Relaxed structures from a DFT study of the aqueous equilibrium [MnCl(H2O)5]⁺ ⇌ [MnCl(OH)(H2O)4] + H⁺

They can include metastable forms and fragments. Learned potentials proposed many of the starting structures.

A dissolved species (1 Cl, 8 H, 1 Mn and 4 O atoms, charge +1, sextet), relaxed in B3LYP-D4 in a continuum of water:
14
pbc="F F F"
Mn -0.413 -0.061 -0.477
Cl -1.928 -0.27 -2.27
O 0.428 -1.88 0.362
O 0.058 1.941 0.223
O 1.459 0.142 -1.639
O -1.839 -0.186 1.211
H 2.285 0.242 -1.138
H -0.082 2.16 1.159
H -2.573 0.451 1.209
H 0.129 -2.194 1.231
H 0.909 2.339 -0.023
H 1.642 -0.539 -2.306
H -1.467 -0.146 2.108
H 1.392 -1.999 0.35

A dissolved species (1 Cl, 6 H, 1 Mn and 3 O atoms, charge +1, sextet), relaxed in B3LYP-D4 in a continuum of water:
11
pbc="F F F"
Mn -0.263 -0.182 -0.506
Cl -1.26 -0.952 -2.447
O 1.739 -0.83 -0.221
O -1.194 -0.773 1.311
O -0.134 1.925 -0.279
H -1.325 -0.103 2.003
H 1.995 -1.178 0.65
H 0.662 2.301 0.136
H -0.335 2.498 -1.038
H 2.138 -1.428 -0.876
H -2.023 -1.279 1.266

A dissolved species (1 Cl, 10 H, 1 Mn and 5 O atoms, charge +1, sextet), relaxed in B3LYP-D4 in a continuum of water:
17
pbc="F F F"
Mn 0.154 0.408 -0.278
Cl 0.829 2.526 -1.229
O -1.985 0.563 -0.918
O -0.252 1.258 1.764
O 0.414 -0.907 -2.077
O -0.519 -1.482 0.768
O 2.242 -0.179 0.282
H -2.357 1.455 -1.011
H -2.627 0.071 -0.38
H -1.118 1.051 2.152
H -0.168 2.223 1.825
H 1.071 -1.618 -2.001
H -0.391 -1.334 -2.41
H -0.236 -2.313 0.355
H -0.289 -1.57 1.707
H 2.884 0.545 0.353
H 2.348 -0.697 1.097

A dissolved species (1 Cl, 10 H, 1 Mn and 5 O atoms, charge +1, sextet), relaxed in B3LYP-D4 in a continuum of water:
17
pbc="F F F"
Mn 0.451 0.274 -0.075
Cl 2.151 1.979 -0.282
O 1.077 -0.872 -1.895
O -1.065 1.454 -1.238
O -0.292 1.004 1.911
O -1.246 -1.22 0.001
O 1.607 -1.262 1.078
H -0.156 1.946 2.102
H 1.628 -0.4 -2.539
H -2.147 -0.859 0.031
H 1.381 -1.348 2.018
H -0.911 2.411 -1.274
H -1.998 1.353 -0.986
H 0.358 -1.268 -2.414
H 1.593 -2.167 0.726
H -1.229 0.836 2.105
H -1.202 -1.859 0.731

A dissolved species with 12 outer waters (1 Cl, 34 H, 1 Mn and 17 O atoms, charge +1, sextet), relaxed in B3LYP-D4 in a continuum of water:
53
pbc="F F F"
Mn 0.721 0.418 -0.405
Cl 2.683 1.873 -0.85
O 0.84 -0.568 -2.378
O -0.701 2.032 -1.217
O 0.271 1.405 1.52
O -1.219 -0.817 -0.1
O 1.758 -1.316 0.518
H 0.886 1.287 2.281
H 0.647 -0.034 -3.191
H -1.99 -0.218 -0.238
H 1.513 -1.456 1.467
H -0.427 2.896 -0.871
H -1.587 1.843 -0.799
H 0.258 -1.356 -2.437
H 1.604 -2.191 0.069
H -0.644 1.362 1.882
H -1.318 -1.14 0.83
O 4.234 1.229 1.856
H 4.462 0.297 1.626
H 3.785 1.548 1.042
O -1.509 -1.481 2.527
H -0.584 -1.553 2.872
H -1.973 -2.281 2.815
O -3.041 1.187 -0.289
H -3.253 1.428 0.63
H -3.717 1.542 -0.915
O 2.125 0.964 3.489
H 2.21 1.511 4.284
H 2.961 1.092 2.957
O 4.518 -1.368 0.937
H 4.659 -2.063 1.597
H 3.552 -1.395 0.742
O 1.388 -3.673 -0.748
H 1.21 -4.402 -0.135
H 0.533 -3.509 -1.212
O -0.861 -2.726 -1.956
H -1.197 -2.11 -1.257
H -1.633 -3.087 -2.416
O 1.128 -1.516 3.171
H 1.555 -2.199 3.71
H 1.52 -0.65 3.449
O -2.34 1.145 2.453
H -2.535 1.527 3.322
H -2.192 0.185 2.614
O 0.278 0.86 -4.627
H -0.543 1.37 -4.435
H 0.047 0.274 -5.364
O -1.887 2.353 -3.687
H -1.413 2.337 -2.821
H -1.793 3.262 -4.012
O -4.415 2.154 -2.433
H -3.594 2.211 -2.974
H -4.979 1.515 -2.895

A dissolved species (1 Cl, 7 H, 1 Mn and 4 O atoms, sextet), relaxed in B3LYP-D4 in a continuum of water:
13
pbc="F F F"
Mn 0.51 -0.186 -0.328
Cl 1.029 -0.066 -2.665
O -0.407 -2.271 -0.473
O -1.585 0.461 0.04
O 0.992 2.019 0.054
O 1.643 -0.806 1.191
H 0.559 2.667 -0.524
H -1.109 -2.393 -1.132
H -1.715 1.231 0.617
H 2.245 -0.144 1.558
H 0.818 2.329 0.957
H -0.769 -2.63 0.353
H -2.211 -0.211 0.354

A dissolved species (1 Cl, 5 H, 1 Mn and 3 O atoms, sextet), relaxed in B3LYP-D4 in a continuum of water:
10
pbc="F F F"
Mn 0.84 -0.106 0.116
Cl 1.96 -0.952 2.005
O -0.457 1.481 0.867
O -0.659 -1.622 -0.346
O 1.713 0.504 -1.527
H -1.078 1.259 1.58
H 1.134 0.847 -2.222
H -1.207 -1.956 0.383
H -0.973 1.99 0.22
H -1.275 -1.445 -1.076

A dissolved species (1 Cl, 9 H, 1 Mn and 5 O atoms, sextet), relaxed in B3LYP-D4 in a continuum of water:
16
pbc="F F F"
Mn 0.429 -0.129 -0.142
Cl 2.551 -0.235 -1.296
O 0.566 2.104 0.227
O -1.258 -0.376 1.059
O -0.775 0.161 -2.043
O 1.228 -0.546 2.049
O -0.065 -2.444 -0.173
H -0.269 2.531 0.481
H 0.914 2.641 -0.503
H -1.988 0.25 0.961
H -0.398 0.764 -2.705
H -1.685 0.471 -1.906
H 1.697 0.194 2.465
H 0.283 -0.428 2.287
H -0.34 -2.797 -1.033
H -0.891 -2.16 0.273

A dissolved species (1 Cl, 7 H, 1 Mn and 4 O atoms, sextet), relaxed in B3LYP-D4 in a continuum of water:
13
pbc="F F F"
Mn -0.437 0.022 0.459
Cl -2.277 1.521 0.806
O 1.106 1.523 1.237
O 0.219 -1.459 1.62
O 0.533 0.416 -1.503
O -1.675 -1.482 -0.725
H 2.034 1.252 1.152
H 1.065 2.411 0.846
H 0.832 -1.202 2.323
H 1.466 0.685 -1.494
H 0.466 -0.278 -2.178
H -1.196 -2.268 -1.034
H -2.135 -1.141 -1.509

A dissolved species (1 Cl, 7 H, 1 Mn and 4 O atoms, sextet), relaxed in B3LYP-D4 in a continuum of water:
13
pbc="F F F"
Mn 0.463 -0.159 0.399
Cl 2.804 -0.514 0.018
O 0.659 2.118 0.387
O -0.541 -0.201 2.12
O -0.618 0.16 -1.519
O -0.072 -2.351 0.044
H -0.168 2.619 0.466
H 1.115 2.499 -0.381
H -0.59 0.638 2.599
H -1.037 1.024 -1.658
H -1.29 -0.499 -1.756
H 0.293 -2.771 -0.751
H -1.019 -2.564 0.032

A dissolved species with 12 outer waters (1 Cl, 31 H, 1 Mn and 16 O atoms, sextet), relaxed in B3LYP-D4 in a continuum of water:
49
pbc="F F F"
Mn 0.517 -0.293 -1.178
Cl 1.457 -1.022 -3.295
O -0.894 -1.982 -0.97
O -1.174 1.119 -1.151
O 1.753 1.65 -1.224
O 1.337 -0.797 0.641
H 1.764 1.978 -2.158
H -1.8 -1.899 -1.361
H -0.912 1.906 -0.612
H 2.234 -0.433 0.748
H 1.272 2.329 -0.7
H -1.013 -2.165 -0.01
H -2.042 0.818 -0.773
O 0.439 1.125 2.28
H -0.235 0.78 2.884
H 0.701 0.362 1.683
O -3.388 -1.591 -1.994
H -3.612 -0.928 -1.299
H -4.008 -2.324 -1.86
O 0.538 -4.667 2.006
H 1.18 -4.293 1.349
H 0.074 -5.373 1.531
O -1.22 2.257 -3.689
H -1.622 3.134 -3.602
H -1.287 1.855 -2.791
O 2.15 -3.355 0.236
H 1.865 -2.407 0.376
H 3.097 -3.366 0.438
O -2.824 -0.648 2.372
H -2.524 0.05 2.973
H -2.031 -1.224 2.228
O 3.838 0.842 0.514
H 3.222 1.195 -0.162
H 3.594 1.318 1.339
O -0.014 3.006 0.407
H 0.085 2.438 1.213
H -0.262 3.892 0.706
O 1.538 2.142 -3.911
H 0.559 2.279 -3.904
H 1.626 1.172 -4.006
O -0.675 -2.184 1.783
H 0.149 -1.69 1.545
H -0.378 -3.103 1.975
O -3.505 0.314 -0.051
H -4.196 0.986 0.05
H -3.294 -0.013 0.866
O 2.96 2.041 2.901
H 2.02 1.762 2.791
H 2.94 3.009 2.864

A dissolved species with 12 outer waters (1 Cl, 33 H, 1 Mn and 17 O atoms, sextet), relaxed in B3LYP-D4 in a continuum of water:
52
pbc="F F F"
Mn 0.279 -1.103 0.48
Cl 2.51 -2.201 -0.044
O 1.375 0.894 0.673
O -1.543 -0.084 0.914
O -0.086 -0.728 -1.74
O 0.528 -1.473 2.716
O -0.752 -3.105 0.398
H 0.681 1.588 0.781
H 1.957 1.18 -0.085
H -2.232 -0.199 0.246
H 0.749 -0.648 -2.257
H -0.646 0.06 -1.977
H 1.114 -0.778 3.089
H -0.354 -1.323 3.127
H -1.005 -3.31 -0.529
H -1.562 -3.226 0.952
O -0.85 2.383 1.263
H -1.217 1.441 1.151
H -0.65 2.498 2.22
O -2.866 -3.416 2.128
H -3.741 -3.35 1.718
H -2.742 -2.561 2.612
O -1.042 -3.186 -2.36
H -0.785 -2.235 -2.248
H -1.906 -3.178 -2.8
O -0.089 2.411 3.947
H 0.736 1.886 3.819
H 0.207 3.262 4.304
O 2.462 -0.723 -2.756
H 2.664 -1.323 -1.998
H 2.752 -1.189 -3.555
O -0.895 3.62 -1.085
H -0.882 3.281 -0.15
H -1.505 4.373 -1.094
O 2.918 1.671 -1.387
H 2.828 0.924 -2.016
H 2.43 2.426 -1.796
O -1.625 1.36 -2.463
H -1.418 2.196 -1.977
H -2.556 1.178 -2.265
O 1.494 3.791 -2.416
H 1.923 4.635 -2.208
H 0.645 3.802 -1.91
O -2.145 -1.038 3.206
H -2.005 -0.581 2.297
H -2.609 -0.408 3.777
O 2.038 0.768 3.287
H 2.966 0.847 3.554
H 2.014 0.882 2.303
O 1.115 -4.204 -3.795
H 0.999 -3.935 -4.718
H 0.321 -3.852 -3.331
